Relaxed structures from a DFT study of one added water molecule (whole or as two hydroxyls) in amorphous In-Ga oxide (In:Ga = 1:5)

They can include metastable forms and reference structures, such as a clean host or a free molecule. Learned potentials proposed many of the starting structures, and made any amorphous part.

A periodic cell (Ga60H2In12O109), relaxed in r2SCAN:
183
Lattice="13.0567 0 0 0 13.0567 0 0 0 13.0567" pbc="T T T"
O 5.122 10.647 0.007
O 12.627 2.513 0.18
O 12.483 10.273 0.174
Ga 9.63 5.289 0.388
In 1.017 11.608 0.4
O 6.094 5.589 0.595
In 7.123 10.38 0.614
O 1.722 0.536 0.66
O 4.526 0.467 0.796
Ga 6.237 1.38 0.79
Ga 12.214 4.17 0.826
O 12.869 7.434 0.922
O 9.895 8.579 0.929
Ga 2.361 4.035 1.208
O 3.357 5.53 1.237
O 11.091 0.127 1.458
Ga 2.987 8.789 1.533
O 0.676 4.81 1.575
Ga 9.391 12.232 1.633
Ga 3.062 1.058 1.783
O 10.684 4.384 1.817
In 11.675 9.188 1.801
O 2.246 10.41 1.758
O 8.706 6.114 1.919
O 4.535 7.851 1.852
O 7.301 8.896 2.159
O 7.639 11.69 2.171
Ga 6.81 5.494 2.267
Ga 8.848 7.925 2.331
O 3.056 2.786 2.364
Ga 0.543 6.57 2.362
O 8.801 0.737 2.566
O 6.268 1.549 2.584
O 2.054 7.598 2.634
O 0.249 11.797 2.608
O 10.513 10.997 2.658
O 7.66 3.945 2.871
Ga 3.431 6.373 2.9
H 9.359 1.304 3.115
Ga 5.814 8.322 3.104
Ga 11.854 12.741 3.126
Ga 1.172 10.371 3.296
Ga 7.171 0.002 3.358
O 5.154 4.577 3.394
O 12.976 8.99 3.403
H 10.005 10.677 3.423
O 2.727 0.366 3.508
In 9.55 4.514 3.519
O 6.624 6.722 3.649
O 10.128 8.185 3.603
O 12.716 1.369 3.692
O 2.344 5.004 3.689
Ga 6.283 3.04 3.764
O 5.52 12.258 3.802
O 12.969 6.242 4.061
Ga 3.48 3.588 4.212
O 4.907 9.422 4.22
Ga 4.341 0.439 4.459
Ga 1.336 1.2 4.458
O 9.792 2.614 4.545
O 4.077 7.031 4.507
O 4.754 2.197 4.668
O 2.257 10.268 4.701
O 10.841 12.964 4.669
Ga 0.872 4.63 4.825
Ga 11.5 2.003 4.979
O 1.853 2.869 5.018
O 12.187 3.868 5.043
Ga 5.378 5.771 4.962
Ga 12.969 7.865 5.043
O 7.589 0.715 5.079
Ga 5.191 10.945 5.2
Ga 3.329 8.638 5.318
Ga 10.079 8.744 5.332
O 9.611 5.399 5.433
O 6.952 3.421 5.534
O 9.291 10.396 5.572
Ga 8.4 2.265 5.731
O 4.296 4.469 5.838
O 1.599 7.879 5.805
O 11.834 9.175 5.787
O 1.064 0.093 5.933
Ga 10.125 11.999 6.045
O 4.239 12.557 6.012
O 6.81 10.997 6.06
Ga 11.302 5.012 6.256
O 6.477 6.332 6.348
In 2.321 11.495 6.436
O 8.826 7.965 6.512
O 3.939 10.023 6.482
O 1.584 5.009 6.566
Ga 8.309 6.117 6.608
O 12.073 6.659 6.596
Ga 5.264 3.116 6.709
O 11.556 1.466 6.765
Ga 7.854 9.66 6.897
In 6.915 12.894 6.897
Ga 2.056 6.709 7.151
O 3.755 7.374 7.189
O 3.638 2.308 7.317
O 8.954 12.777 7.302
Ga 0.135 0.783 7.375
Ga 2.29 3.525 7.441
Ga 12.207 10.065 7.404
O 8.928 2.458 7.526
O 11.187 11.575 7.535
O 6.236 1.679 7.63
Ga 5.53 7.302 7.612
O 6.27 8.969 7.648
O 0.918 10.363 7.599
O 0.839 2.463 7.852
O 11.323 4.228 7.865
Ga 10.727 2.558 8.122
O 8.329 5.083 8.131
O 5.826 4.066 8.339
Ga 12.155 7.036 8.431
In 4.609 10.192 8.404
O 3.055 12.093 8.421
In 4.263 0.731 8.543
Ga 7.478 3.182 8.513
O 11.447 8.773 8.541
O 8.845 10.184 8.467
O 5.721 12.108 8.484
O 0.956 6.757 8.699
Ga 9.516 11.896 8.823
O 0.4 12.937 8.918
O 2.573 4.282 9.244
O 5.724 6.904 9.379
Ga 9.777 8.884 9.395
In 1.591 11.074 9.516
O 11.672 1.803 9.572
Ga 0.272 2.643 9.585
O 10.966 6.411 9.697
O 3.072 9.603 9.719
Ga 5.504 5.131 9.795
O 8.292 7.842 9.793
Ga 1.467 5.561 10.033
In 8.801 5.827 10.017
O 8.03 12.332 10.133
O 4.516 2.067 10.2
O 7.598 2.311 10.239
O 5.79 9.963 10.242
Ga 6.369 11.695 10.179
Ga 12.194 12.83 10.244
O 9.902 3.923 10.327
O 0.032 4.357 10.274
O 10.439 12.352 10.337
O 12.881 11.027 10.543
O 1.642 1.982 10.626
Ga 6.602 8.272 10.65
Ga 11.422 4.928 10.697
Ga 3.203 3.24 10.847
O 7.039 4.957 10.817
O 0.016 8.157 11.109
O 10.359 9.287 11.119
O 5.223 12.819 11.094
Ga 6.069 1.57 11.159
O 4.361 4.74 11.188
Ga 8.999 2.787 11.436
Ga 12.151 9.654 11.483
In 3.893 9.521 11.608
O 1.922 6.063 11.715
Ga 8.937 12.782 11.68
O 5.139 7.85 11.751
O 12.794 0.287 11.977
O 2.667 11.433 12.016
O 9.904 1.321 12.105
O 9.158 6.492 12.091
O 7.607 9.046 12.128
Ga 9.273 8.313 12.273
Ga 1.131 1.725 12.399
O 7.277 0.673 12.483
Ga 6.735 4.347 12.516
O 11.357 5.061 12.529
Ga 0.943 7.468 12.459
In 4.128 6.332 12.603
Ga 4.262 12.211 12.588
O 5.789 2.758 12.669
O 2.436 3.119 12.67
O 8.512 3.83 12.905
O 2.609 8.315 12.852
Ga 11.477 1.081 13.035
O 9.032 11.534 13.006

A periodic cell (Ga60H2In12O109), relaxed in HSE06:
183
Lattice="13.0567 0 0 0 13.0567 0 0 0 13.0567" pbc="T T T"
O 5.16 10.651 -0.001
O 12.615 2.507 0.211
O 12.519 10.282 0.173
Ga 9.625 5.29 0.394
In 1.061 11.593 0.435
O 1.716 0.536 0.648
O 6.087 5.584 0.595
In 7.137 10.372 0.623
O 4.53 0.479 0.806
Ga 6.239 1.391 0.788
Ga 12.203 4.163 0.849
O 12.887 7.441 0.922
O 9.914 8.568 0.932
Ga 2.361 4.052 1.197
O 3.35 5.551 1.22
O 11.093 0.118 1.46
Ga 2.982 8.778 1.534
O 0.672 4.812 1.571
Ga 9.397 12.222 1.633
Ga 3.052 1.078 1.764
O 10.677 4.401 1.836
In 11.696 9.188 1.776
O 2.251 10.396 1.786
O 8.693 6.121 1.911
O 4.53 7.862 1.874
O 7.302 8.894 2.164
O 7.652 11.68 2.174
O 3.055 2.799 2.343
Ga 6.804 5.505 2.266
Ga 8.851 7.927 2.327
Ga 0.547 6.564 2.359
O 8.819 0.719 2.579
O 6.306 1.552 2.578
O 2.05 7.591 2.629
O 10.523 10.976 2.634
O 0.256 11.79 2.625
O 7.651 3.964 2.88
Ga 3.432 6.378 2.898
H 9.373 1.281 3.131
Ga 5.815 8.333 3.112
Ga 11.857 12.735 3.128
Ga 1.167 10.358 3.312
O 5.153 4.58 3.388
O 12.964 8.988 3.398
H 10.022 10.644 3.391
Ga 7.185 13.052 3.359
O 2.728 0.383 3.485
In 9.533 4.503 3.522
O 6.606 6.726 3.647
O 10.102 8.181 3.616
O 12.712 1.357 3.699
O 2.35 5.004 3.68
Ga 6.274 3.043 3.757
O 5.537 12.256 3.802
O 12.981 6.241 4.059
Ga 3.482 3.586 4.202
O 4.923 9.416 4.252
Ga 4.343 0.429 4.432
Ga 1.341 1.199 4.449
O 9.795 2.611 4.546
O 4.066 7.033 4.511
O 4.746 2.187 4.638
O 2.252 10.256 4.714
O 10.843 12.929 4.667
Ga 0.884 4.628 4.823
Ga 11.51 2.02 4.97
O 1.85 2.87 4.989
O 12.195 3.874 5.038
Ga 5.369 5.777 4.958
Ga 12.967 7.858 5.039
O 7.606 0.689 5.086
Ga 5.191 10.95 5.208
Ga 3.331 8.637 5.337
Ga 10.059 8.736 5.338
O 9.6 5.391 5.426
O 6.948 3.39 5.525
O 9.268 10.38 5.592
Ga 8.399 2.246 5.723
O 4.312 4.457 5.821
O 1.592 7.879 5.811
O 11.818 9.151 5.787
O 1.08 0.104 5.93
Ga 10.112 11.983 6.042
O 4.219 12.537 5.972
O 6.792 11 6.1
Ga 11.295 5.011 6.241
O 6.47 6.325 6.349
In 2.322 11.497 6.426
O 8.815 7.953 6.519
O 3.931 10.023 6.501
O 1.607 5.004 6.559
Ga 8.302 6.111 6.609
O 12.073 6.646 6.595
O 11.572 1.469 6.745
Ga 5.27 3.115 6.707
Ga 7.85 9.654 6.914
In 6.922 12.893 6.91
Ga 2.051 6.707 7.148
O 3.75 7.366 7.19
O 3.642 2.32 7.318
O 8.952 12.764 7.307
Ga 0.149 0.797 7.364
Ga 12.195 10.051 7.393
O 8.924 2.449 7.517
Ga 2.293 3.53 7.46
O 11.166 11.549 7.528
O 6.224 1.666 7.619
Ga 5.525 7.3 7.614
O 0.902 10.378 7.58
O 6.262 8.964 7.655
O 11.298 4.222 7.841
O 0.84 2.471 7.857
Ga 10.729 2.549 8.093
O 8.323 5.081 8.138
O 5.835 4.051 8.344
Ga 12.148 7.022 8.424
In 4.622 10.203 8.404
O 3.03 12.134 8.398
In 4.256 0.744 8.538
Ga 7.49 3.186 8.511
O 11.445 8.76 8.536
O 8.848 10.171 8.48
O 5.701 12.121 8.495
O 0.95 6.746 8.692
Ga 9.519 11.882 8.822
O 0.376 12.941 8.903
O 2.559 4.279 9.254
O 5.733 6.895 9.375
Ga 9.786 8.878 9.407
O 11.664 1.815 9.548
In 1.578 11.089 9.472
Ga 0.257 2.656 9.584
O 10.965 6.403 9.695
O 3.088 9.672 9.729
Ga 5.517 5.127 9.793
O 8.302 7.84 9.82
Ga 1.456 5.563 10.034
In 8.799 5.826 10.02
O 8.03 12.323 10.136
O 4.5 2.051 10.207
O 7.593 2.322 10.239
O 5.803 9.969 10.241
Ga 6.364 11.704 10.184
Ga 12.19 12.839 10.241
O 0.017 4.369 10.271
O 10.438 12.358 10.328
O 9.895 3.941 10.354
O 12.902 11.045 10.544
O 1.619 2 10.631
Ga 11.413 4.938 10.719
Ga 6.605 8.28 10.661
Ga 3.194 3.236 10.848
O 7.042 4.962 10.825
O 0.025 8.174 11.117
O 10.378 9.281 11.126
O 5.24 12.827 11.115
Ga 6.067 1.578 11.159
O 4.357 4.741 11.172
Ga 8.993 2.79 11.441
Ga 12.17 9.673 11.48
In 3.896 9.537 11.614
O 1.929 6.085 11.701
O 5.12 7.855 11.734
Ga 8.933 12.789 11.675
O 12.774 0.324 11.958
O 9.901 1.324 12.101
O 9.18 6.489 12.091
O 7.614 9.029 12.148
O 2.702 11.426 12.076
Ga 9.285 8.308 12.274
Ga 1.11 1.73 12.399
O 7.283 0.699 12.482
Ga 6.737 4.351 12.52
O 11.355 5.051 12.549
Ga 0.955 7.483 12.457
In 4.128 6.325 12.58
Ga 4.293 12.213 12.609
O 5.791 2.764 12.666
O 2.422 3.124 12.666
O 2.612 8.335 12.85
O 8.508 3.833 12.909
Ga 11.468 1.079 13.039
O 9.017 11.548 13.005

A periodic cell (Ga60H2In12O109), relaxed in r2SCAN:
183
Lattice="13.0567 0 0 0 13.0567 0 0 0 13.0567" pbc="T T T"
O 5.146 10.675 0.038
Ga 11.379 1.182 0.136
O 12.475 10.279 0.221
O 12.611 2.535 0.388
Ga 9.643 5.466 0.404
In 1.032 11.587 0.4
O 1.769 0.515 0.593
O 6.027 5.537 0.6
In 7.124 10.449 0.591
Ga 6.307 1.3 0.811
O 4.586 0.455 0.879
Ga 12.171 4.253 0.895
O 12.88 7.449 0.927
O 9.841 8.72 0.928
H 9.157 2.881 1.238
Ga 2.328 4.059 1.21
O 3.332 5.545 1.247
Ga 2.997 8.767 1.547
Ga 9.641 11.768 1.532
O 10.833 0.181 1.578
O 0.675 4.856 1.596
O 8.512 6.304 1.714
Ga 3.043 1.069 1.76
O 9.905 2.59 1.809
O 4.553 7.823 1.835
O 2.25 10.386 1.764
O 10.818 5.024 1.915
In 11.653 9.165 1.869
H 9.746 1.676 2.088
O 7.899 11.999 2.121
O 7.293 9.119 2.244
O 3.057 2.791 2.321
Ga 6.814 5.577 2.267
Ga 8.794 8.017 2.316
Ga 0.533 6.617 2.398
O 6.786 1.567 2.545
O 0.3 11.852 2.605
O 2.092 7.596 2.691
O 10.726 10.91 2.699
Ga 3.454 6.343 2.93
O 7.733 4.098 2.954
Ga 5.798 8.389 3.071
Ga 11.758 12.543 3.155
Ga 1.127 10.357 3.262
O 5.222 4.607 3.374
O 13.012 8.908 3.422
Ga 7.16 12.981 3.449
O 2.687 0.334 3.457
In 9.71 4.368 3.533
O 6.606 6.823 3.65
O 10.107 8.102 3.574
O 12.658 1.274 3.678
Ga 6.374 3.064 3.742
O 2.396 4.963 3.709
O 5.516 12.219 3.717
O 13.028 6.213 4.103
O 4.745 9.479 4.073
Ga 3.506 3.521 4.194
Ga 4.297 0.379 4.386
Ga 1.28 1.143 4.416
O 4.803 2.118 4.402
O 4.059 7.024 4.576
O 9.794 2.582 4.672
O 2.173 10.266 4.699
O 10.785 12.945 4.699
Ga 0.892 4.571 4.811
Ga 11.468 1.866 4.985
O 1.858 2.804 4.962
O 12.191 3.817 5.016
Ga 5.389 5.764 4.961
O 7.729 0.572 5.073
Ga 12.971 7.814 5.107
Ga 3.224 8.673 5.167
Ga 10.056 8.788 5.245
Ga 5.118 10.889 5.177
O 9.654 5.348 5.438
O 6.951 3.278 5.556
O 9.223 10.37 5.643
Ga 8.409 2.17 5.803
O 4.373 4.373 5.796
O 11.812 9.158 5.77
O 1.042 0.06 5.927
O 1.624 7.86 5.861
O 4.189 12.459 5.909
O 6.746 10.912 6.005
Ga 10.055 11.973 6.049
Ga 11.341 4.969 6.253
O 6.514 6.241 6.354
In 2.284 11.455 6.442
O 8.839 7.946 6.471
O 3.893 9.907 6.461
O 1.609 4.962 6.558
Ga 8.368 6.114 6.565
O 12.1 6.632 6.606
O 11.558 1.421 6.799
Ga 5.322 3.075 6.773
Ga 7.846 9.606 6.892
In 6.872 12.782 6.888
Ga 2.094 6.655 7.177
O 3.641 2.307 7.299
O 8.908 12.78 7.317
Ga 0.144 0.747 7.384
Ga 12.164 10.056 7.38
Ga 2.291 3.499 7.466
O 3.787 7.143 7.497
O 11.134 11.556 7.539
O 6.098 1.499 7.558
O 8.923 2.443 7.596
O 6.262 8.891 7.631
O 0.869 10.367 7.617
Ga 5.578 7.194 7.65
O 0.847 2.423 7.868
O 11.353 4.197 7.874
Ga 10.751 2.529 8.131
O 8.392 5.144 8.157
O 5.925 3.985 8.386
Ga 12.167 7.025 8.437
In 4.586 10.064 8.384
O 2.991 12.134 8.374
In 4.262 0.71 8.532
O 11.447 8.761 8.539
O 8.806 10.191 8.472
O 5.665 11.978 8.461
Ga 7.673 3.372 8.639
O 0.952 6.714 8.706
Ga 9.49 11.9 8.831
O 0.335 12.933 8.956
O 2.561 4.229 9.28
O 5.893 6.822 9.417
Ga 9.791 8.929 9.389
In 1.556 11.114 9.513
O 11.66 1.821 9.627
Ga 0.287 2.612 9.6
O 10.996 6.384 9.704
O 3.037 9.643 9.725
Ga 5.543 5.075 9.838
O 8.315 7.902 9.817
Ga 1.468 5.539 10.046
In 8.828 5.911 10.049
O 7.994 12.308 10.131
O 4.513 2.046 10.215
Ga 6.337 11.65 10.154
O 7.626 2.297 10.271
O 9.845 3.924 10.276
O 0.043 4.321 10.298
O 5.761 9.918 10.25
Ga 12.16 12.89 10.328
O 10.408 12.37 10.352
O 1.615 1.927 10.671
Ga 11.413 4.864 10.657
Ga 6.595 8.252 10.672
O 12.935 11.12 10.692
O 7.109 4.887 10.842
Ga 3.186 3.199 10.869
Ga 6.085 1.539 11.148
O 0.028 8.201 11.115
O 10.378 9.352 11.107
O 5.215 12.803 11.083
O 4.384 4.693 11.209
Ga 9.012 2.821 11.46
Ga 12.167 9.691 11.524
In 3.873 9.528 11.613
O 1.925 6.072 11.716
O 5.086 7.832 11.716
Ga 8.917 12.772 11.676
O 9.255 6.589 12.05
O 12.67 0.382 12.081
O 9.855 1.331 12.147
O 2.709 11.422 12.051
O 7.554 9.013 12.167
Ga 9.271 8.413 12.263
Ga 1.052 1.754 12.448
O 7.274 0.557 12.481
O 11.278 4.906 12.491
Ga 0.946 7.483 12.459
Ga 6.741 4.323 12.554
In 4.121 6.31 12.609
Ga 4.28 12.233 12.611
O 5.868 2.691 12.697
O 2.383 3.143 12.668
O 2.605 8.322 12.864
O 9.022 11.38 12.904
O 8.556 3.876 12.973

A periodic cell (Ga60H2In12O109), relaxed in HSE06:
183
Lattice="13.0567 0 0 0 13.0567 0 0 0 13.0567" pbc="T T T"
O 5.186 10.676 0.032
Ga 11.383 1.168 0.114
O 12.521 10.287 0.214
O 12.604 2.523 0.392
Ga 9.639 5.452 0.413
In 1.082 11.57 0.45
O 1.758 0.516 0.593
O 6.025 5.533 0.598
In 7.142 10.428 0.595
Ga 6.307 1.312 0.809
O 4.588 0.466 0.886
Ga 12.158 4.231 0.915
O 12.889 7.457 0.93
O 9.863 8.711 0.927
H 9.148 2.849 1.244
Ga 2.327 4.072 1.197
O 3.327 5.562 1.231
Ga 2.987 8.752 1.548
Ga 9.633 11.785 1.533
O 10.825 0.195 1.575
O 0.667 4.851 1.586
Ga 3.039 1.088 1.745
O 8.506 6.307 1.705
O 9.893 2.582 1.82
In 11.672 9.179 1.849
O 2.262 10.373 1.802
O 10.803 5.001 1.93
O 4.545 7.833 1.857
H 9.813 1.644 2.042
O 7.903 11.991 2.136
O 7.297 9.107 2.24
O 3.053 2.805 2.301
Ga 6.81 5.581 2.264
Ga 8.805 8.015 2.308
Ga 0.529 6.604 2.393
O 6.785 1.568 2.542
O 0.304 11.838 2.625
O 2.08 7.583 2.678
O 10.741 10.917 2.664
Ga 3.449 6.347 2.926
O 7.724 4.104 2.957
Ga 5.8 8.392 3.078
Ga 11.76 12.54 3.152
Ga 1.129 10.344 3.287
O 2.689 0.35 3.439
O 5.222 4.609 3.367
O 13.001 8.914 3.423
In 9.688 4.354 3.538
Ga 7.165 12.988 3.45
O 6.594 6.819 3.646
O 10.09 8.107 3.58
O 12.656 1.263 3.683
Ga 6.363 3.067 3.739
O 2.399 4.963 3.701
O 5.529 12.221 3.728
O 13.035 6.211 4.1
O 4.774 9.467 4.116
Ga 3.507 3.522 4.184
Ga 4.296 0.375 4.367
Ga 1.283 1.145 4.406
O 4.793 2.114 4.374
O 4.052 7.023 4.574
O 9.8 2.588 4.689
O 2.181 10.253 4.715
O 10.787 12.929 4.698
Ga 0.901 4.567 4.812
O 1.858 2.806 4.935
Ga 11.47 1.865 4.979
O 12.202 3.815 5.017
Ga 5.386 5.768 4.953
O 7.739 0.56 5.079
Ga 12.971 7.807 5.104
Ga 3.237 8.671 5.197
Ga 10.044 8.785 5.246
Ga 5.122 10.897 5.189
O 9.646 5.346 5.432
O 6.945 3.257 5.548
O 9.211 10.364 5.646
Ga 8.405 2.161 5.8
O 4.391 4.366 5.778
O 11.801 9.135 5.774
O 1.055 0.075 5.922
O 1.621 7.858 5.864
O 4.168 12.45 5.881
O 6.735 10.917 6.043
Ga 10.045 11.966 6.047
Ga 11.336 4.964 6.237
O 6.511 6.239 6.354
In 2.285 11.463 6.434
O 8.829 7.943 6.469
O 3.89 9.918 6.483
O 1.627 4.962 6.553
Ga 8.364 6.115 6.562
O 12.101 6.617 6.604
O 11.571 1.421 6.786
Ga 5.324 3.079 6.774
Ga 7.846 9.601 6.903
In 6.876 12.781 6.902
Ga 2.091 6.656 7.178
O 3.638 2.338 7.313
O 8.903 12.768 7.322
Ga 0.16 0.763 7.375
Ga 12.154 10.044 7.374
O 6.058 1.475 7.528
Ga 2.284 3.513 7.491
O 3.785 7.146 7.482
O 11.115 11.532 7.533
O 8.916 2.439 7.593
O 6.261 8.883 7.636
O 0.856 10.382 7.597
Ga 5.575 7.19 7.652
O 0.843 2.437 7.877
O 11.327 4.192 7.852
Ga 10.753 2.521 8.108
O 8.394 5.158 8.165
O 5.944 3.972 8.391
Ga 12.159 7.009 8.43
In 4.609 10.064 8.387
O 2.952 12.19 8.351
In 4.246 0.725 8.518
O 11.443 8.746 8.533
O 8.813 10.177 8.479
O 5.643 11.985 8.475
Ga 7.7 3.393 8.647
O 0.946 6.704 8.703
Ga 9.487 11.887 8.831
O 0.314 12.943 8.941
O 2.547 4.235 9.295
O 5.887 6.819 9.417
Ga 9.8 8.925 9.402
In 1.543 11.13 9.47
O 11.648 1.83 9.609
Ga 0.269 2.619 9.604
O 10.997 6.375 9.706
O 3.059 9.716 9.732
Ga 5.558 5.07 9.836
O 8.324 7.899 9.84
Ga 1.455 5.542 10.054
In 8.833 5.914 10.058
O 7.99 12.296 10.133
O 4.5 2.032 10.217
Ga 6.326 11.659 10.16
O 7.622 2.311 10.272
O 9.836 3.938 10.298
O 0.028 4.33 10.296
O 5.775 9.92 10.255
O 10.401 12.373 10.345
Ga 12.152 12.887 10.315
O 1.598 1.943 10.673
Ga 11.404 4.87 10.681
Ga 6.596 8.256 10.685
O 12.936 11.12 10.656
O 7.114 4.897 10.848
Ga 3.181 3.196 10.867
Ga 6.081 1.549 11.148
O 0.034 8.208 11.125
O 10.395 9.345 11.116
O 5.231 12.811 11.108
O 4.386 4.693 11.194
Ga 9.006 2.819 11.465
Ga 12.188 9.704 11.52
In 3.875 9.539 11.618
O 1.929 6.089 11.711
O 5.071 7.837 11.711
Ga 8.906 12.776 11.672
O 12.663 0.399 12.052
O 9.854 1.33 12.141
O 9.28 6.578 12.054
O 2.742 11.411 12.114
O 7.567 8.988 12.184
Ga 9.287 8.399 12.265
Ga 1.045 1.751 12.445
O 7.283 0.588 12.48
O 11.276 4.892 12.511
Ga 0.952 7.494 12.463
Ga 6.745 4.324 12.555
In 4.126 6.3 12.591
Ga 4.312 12.23 12.633
O 5.867 2.698 12.693
O 2.377 3.143 12.663
O 2.601 8.346 12.862
O 9.005 11.394 12.911
O 8.549 3.87 12.976
